Relaxed structures from a DFT study of CH3 adsorbed on Al/Ni-terminated NiAl(110) precovered with 7.5 Cl per nm²

They can include metastable forms and reference structures, such as a clean host or a free molecule. Learned potentials proposed many of the starting structures, and made any amorphous part.

A slab (Al32CCl7H3Ni32), relaxed in rev-vdW-DF2 with the first 32 atoms held:
75
Lattice="9.9787 0 0 -3.3262 9.408 0 0 0 22.5" pbc="T T F"
Ni 0 0 6
Al 2.495 0 6
Ni 4.989 0 6
Al 7.484 0 6
Al -0.832 2.352 6
Ni 1.663 2.352 6
Al 4.158 2.352 6
Ni 6.652 2.352 6
Ni -1.663 4.704 6
Al 0.832 4.704 6
Ni 3.326 4.704 6
Al 5.821 4.704 6
Al -2.495 7.056 6
Ni 0 7.056 6
Al 2.495 7.056 6
Ni 4.989 7.056 6
Al 0.832 1.176 8.037
Ni 3.326 1.176 8.037
Al 5.821 1.176 8.037
Ni 8.316 1.176 8.037
Ni 0 3.528 8.037
Al 2.495 3.528 8.037
Ni 4.989 3.528 8.037
Al 7.484 3.528 8.037
Al -0.832 5.88 8.037
Ni 1.663 5.88 8.037
Al 4.158 5.88 8.037
Ni 6.653 5.88 8.037
Ni -1.663 8.232 8.037
Al 0.832 8.232 8.037
Ni 3.326 8.232 8.037
Al 5.821 8.232 8.037
Al 7.48 0.003 10.008
Al 4.157 2.345 10.012
Al 9.143 2.355 10.007
Al 0.841 4.707 10.022
Al 5.828 4.707 10.012
Al 2.495 7.046 10.022
Al -2.485 7.057 10.007
Al -0.829 9.398 10.006
Ni 4.979 0.002 10.138
Ni 1.652 2.358 10.127
Ni 6.653 2.352 10.148
Ni 3.351 4.688 10.073
Ni 8.31 4.714 10.138
Ni 0.034 7.032 10.148
Ni 4.979 7.065 10.128
Ni -3.316 9.4 10.124
Ni 3.355 1.136 11.898
Ni 8.27 1.209 11.896
Ni 0.031 3.499 11.903
Ni 4.917 3.581 11.906
Ni 6.7 5.867 11.899
Ni 3.363 8.212 11.904
Ni -1.693 8.253 11.905
Ni 1.695 5.858 11.99
Al 0.833 1.174 12.184
Al 5.812 1.183 12.214
Al 7.475 3.534 12.213
Al 2.48 3.561 12.172
Al -0.81 5.871 12.202
Al 4.12 5.882 12.176
Al 0.847 8.216 12.2
Al 5.822 8.232 12.186
Cl 9.217 0.545 13.986
Cl 2.492 1.882 13.991
Cl 5.821 2.946 13.99
Cl -0.915 4.107 14.017
C 2.217 5.495 13.972
Cl 5.719 6.444 13.992
Cl -0.807 7.634 14.012
Cl 2.484 8.91 14.017
H 2.083 4.486 14.396
H 3.162 5.872 14.397
H 1.422 6.116 14.41

A slab (Al32CCl7H3Ni32), relaxed in rev-vdW-DF2 with the first 32 atoms held:
75
Lattice="9.9787 0 0 -3.3262 9.408 0 0 0 22.5" pbc="T T F"
Ni 0 0 6
Al 2.495 0 6
Ni 4.989 0 6
Al 7.484 0 6
Al -0.832 2.352 6
Ni 1.663 2.352 6
Al 4.158 2.352 6
Ni 6.652 2.352 6
Ni -1.663 4.704 6
Al 0.832 4.704 6
Ni 3.326 4.704 6
Al 5.821 4.704 6
Al -2.495 7.056 6
Ni 0 7.056 6
Al 2.495 7.056 6
Ni 4.989 7.056 6
Al 0.832 1.176 8.037
Ni 3.326 1.176 8.037
Al 5.821 1.176 8.037
Ni 8.316 1.176 8.037
Ni 0 3.528 8.037
Al 2.495 3.528 8.037
Ni 4.989 3.528 8.037
Al 7.484 3.528 8.037
Al -0.832 5.88 8.037
Ni 1.663 5.88 8.037
Al 4.158 5.88 8.037
Ni 6.653 5.88 8.037
Ni -1.663 8.232 8.037
Al 0.832 8.232 8.037
Ni 3.326 8.232 8.037
Al 5.821 8.232 8.037
Al -0.815 2.335 10.043
Al 4.155 2.349 9.997
Al 0.837 4.694 10.016
Al 5.841 4.716 10.002
Al -2.481 7.04 10.041
Al 2.509 7.056 9.975
Al -0.847 9.393 10.002
Al 4.158 9.404 10.027
Ni 5 0.009 10.102
Ni 1.671 2.34 10.117
Ni 6.649 2.369 10.137
Ni 3.346 4.724 10.097
Ni 8.319 4.666 10.136
Ni 0.013 7.051 10.088
Ni 5.021 7.079 10.18
Ni 6.621 9.358 10.181
Ni 8.344 1.113 11.926
Ni 3.271 1.191 11.879
Ni 5.038 3.492 11.856
Ni 1.674 5.89 11.88
Ni 6.609 5.894 11.937
Ni 3.257 8.234 11.889
Ni -1.692 8.265 11.933
Ni 0.01 3.584 11.959
Al 2.491 3.546 12.145
Al -0.802 5.863 12.142
Al 0.792 8.261 12.105
Al 0.834 1.17 12.173
Al 5.831 1.171 12.21
Al 7.505 3.499 12.241
Al 4.177 5.857 12.153
Al 5.823 8.225 12.484
Cl 2.746 6.956 13.821
Cl 4.022 4 13.935
Cl -0.697 7.46 13.93
Cl 4.291 0.743 13.954
Cl 7.475 1.707 13.994
Cl 0.754 2.601 14.04
Cl 7.256 4.991 14.009
C 5.832 8.235 14.5
H 6.047 7.236 14.904
H 4.865 8.578 14.89
H 6.613 8.926 14.858

A slab (Al32CCl7H3Ni32), relaxed in rev-vdW-DF2 with the first 32 atoms held:
75
Lattice="9.9787 0 0 -3.3262 9.408 0 0 0 22.5" pbc="T T F"
Ni 0 0 6
Al 2.495 0 6
Ni 4.989 0 6
Al 7.484 0 6
Al -0.832 2.352 6
Ni 1.663 2.352 6
Al 4.158 2.352 6
Ni 6.652 2.352 6
Ni -1.663 4.704 6
Al 0.832 4.704 6
Ni 3.326 4.704 6
Al 5.821 4.704 6
Al -2.495 7.056 6
Ni 0 7.056 6
Al 2.495 7.056 6
Ni 4.989 7.056 6
Al 0.832 1.176 8.037
Ni 3.326 1.176 8.037
Al 5.821 1.176 8.037
Ni 8.316 1.176 8.037
Ni 0 3.528 8.037
Al 2.495 3.528 8.037
Ni 4.989 3.528 8.037
Al 7.484 3.528 8.037
Al -0.832 5.88 8.037
Ni 1.663 5.88 8.037
Al 4.158 5.88 8.037
Ni 6.653 5.88 8.037
Ni -1.663 8.232 8.037
Al 0.832 8.232 8.037
Ni 3.326 8.232 8.037
Al 5.821 8.232 8.037
Al 4.145 2.335 10.037
Al 9.129 2.338 10.004
Al 0.831 4.7 10.003
Al 5.837 4.693 10.05
Al -2.479 7.059 10.039
Al 2.518 7.06 10.005
Al -0.817 9.404 9.96
Al 4.177 9.391 10.034
Ni 5.024 0.009 10.131
Ni 1.676 2.352 10.104
Ni -1.66 4.699 10.128
Ni 3.324 4.725 10.145
Ni 4.995 7.018 10.144
Ni 0.023 7.071 10.078
Ni -3.309 9.401 10.087
Ni 6.623 2.317 10.166
Ni 3.222 1.109 11.924
Ni 8.27 1.204 11.934
Ni -0.069 3.54 11.874
Ni 5.004 3.45 11.916
Ni 1.688 5.868 11.871
Ni -1.604 8.311 11.92
Ni 3.267 8.258 11.933
Ni 6.661 5.947 11.975
Al 0.766 1.215 12.098
Al -0.842 5.917 12.147
Al 0.837 8.238 12.12
Al 5.86 8.216 12.132
Al 2.495 3.522 12.183
Al 7.479 3.521 12.193
Al 4.171 5.861 12.261
Al 5.809 1.173 12.375
C -0.399 9.189 13.65
Cl 9.263 0.336 13.935
Cl 0.973 2.986 13.936
H 2.933 0.847 13.972
Cl 4.104 4.053 13.969
Cl 7.322 4.935 14.043
Cl 0.622 6.182 13.967
Cl 3.828 7.342 14.006
H -1.341 8.743 14.032
H 0.405 8.739 14.263
Cl 5.853 1.163 14.571
